Relaxed structures from a DFT study of the reaction AlH3(N(CH3)3)* → AlH3* + N(CH3)3* on Al-terminated θ-CuAl2(001) precovered with 15.7 Al per nm²

They can include metastable forms and reference structures, such as a clean host or a free molecule. Learned potentials proposed many of the starting structures, and made any amorphous part.

A slab (Al87Cu24), relaxed in rev-vdW-DF2 with the first 48 atoms held:
111
Lattice="12.0884 0 0 0 12.0884 0 0 0 30" pbc="T T F"
Al 3.979 0.957 6
Al 10.023 0.957 6
Al 0.957 2.065 6
Al 7.001 2.065 6
Al 5.088 3.979 6
Al 11.132 3.979 6
Al 2.065 5.088 6
Al 8.11 5.088 6
Al 3.979 7.001 6
Al 10.023 7.001 6
Al 0.957 8.11 6
Al 7.001 8.11 6
Al 5.088 10.023 6
Al 11.132 10.023 6
Al 2.065 11.132 6
Al 8.11 11.132 6
Cu 0 0 7.218
Cu 6.044 0 7.218
Cu 3.022 3.022 7.218
Cu 9.066 3.022 7.218
Cu 0 6.044 7.218
Cu 6.044 6.044 7.218
Cu 3.022 9.066 7.218
Cu 9.066 9.066 7.218
Al 2.065 0.957 8.435
Al 8.11 0.957 8.435
Al 5.088 2.065 8.435
Al 11.132 2.065 8.435
Al 0.957 3.979 8.435
Al 7.001 3.979 8.435
Al 3.979 5.088 8.435
Al 10.023 5.088 8.435
Al 2.065 7.001 8.435
Al 8.11 7.001 8.435
Al 5.088 8.11 8.435
Al 11.132 8.11 8.435
Al 0.957 10.023 8.435
Al 7.001 10.023 8.435
Al 3.979 11.132 8.435
Al 10.023 11.132 8.435
Cu 0 0 9.653
Cu 6.044 0 9.653
Cu 3.022 3.022 9.653
Cu 9.066 3.022 9.653
Cu 0 6.044 9.653
Cu 6.044 6.044 9.653
Cu 3.022 9.066 9.653
Cu 9.066 9.066 9.653
Al 3.961 0.946 10.79
Al 9.994 0.931 10.811
Al 0.963 2.061 10.842
Al 7.011 2.065 10.813
Al 11.159 3.946 10.806
Al 5.043 4.026 10.837
Al 8.104 5.109 10.769
Al 10.004 6.994 10.767
Al 1.001 8.074 10.842
Al 6.98 8.138 10.837
Al 11.13 10.03 10.813
Al 2.076 11.133 10.803
Al 2.083 5.094 10.856
Al 3.971 7.015 10.884
Al 5.103 10.014 10.852
Al 8.102 11.129 10.88
Cu 6.092 0.014 12.147
Cu 12.074 0.002 12.065
Cu 2.993 3.002 12.125
Cu 9.07 3.025 12.116
Cu 0.008 5.995 12.119
Cu 6.002 6.086 12.131
Cu 9.067 9.124 12.146
Cu 3.018 9.055 12.154
Al 5.123 2.15 12.967
Al 6.992 3.975 13.011
Al 9.93 5.168 13.014
Al 11.207 8.124 12.955
Al 11.132 2.063 13.112
Al 0.901 10.058 13.067
Al 3.97 11.163 13.101
Al 1.933 0.943 13.241
Al 8.043 7.083 13.165
Al 8.209 0.954 13.291
Al 0.99 3.983 13.293
Al 3.905 5.092 13.281
Al 2.059 6.97 13.311
Al 10.143 11.179 13.337
Al 5.087 8.141 13.365
Al 7.042 10.065 13.4
Al 5.955 0.292 14.741
Al 6.159 5.864 14.745
Al 9.323 8.931 14.737
Al 3.182 2.779 14.793
Al 8.991 3.275 14.826
Al 11.847 6.091 14.767
Al 2.82 9.227 14.801
Al 0.539 11.61 15.343
Al 10.11 0.848 15.436
Al 0.391 2.256 15.408
Al 5.997 3.119 15.384
Al 0.027 8.836 15.387
Al 9.104 6.004 15.477
Al 3.242 12.077 15.562
Al 5.24 9.998 15.683
Al 7.244 7.956 16.119
Al 7.809 10.784 16.123
Al 1.458 4.477 16.166
Al 4.112 4.844 16.237
Al 4.523 7.483 16.173
Al 1.853 7.109 16.252
Al 7.723 1.424 16.455
Al 10.46 10.552 16.583
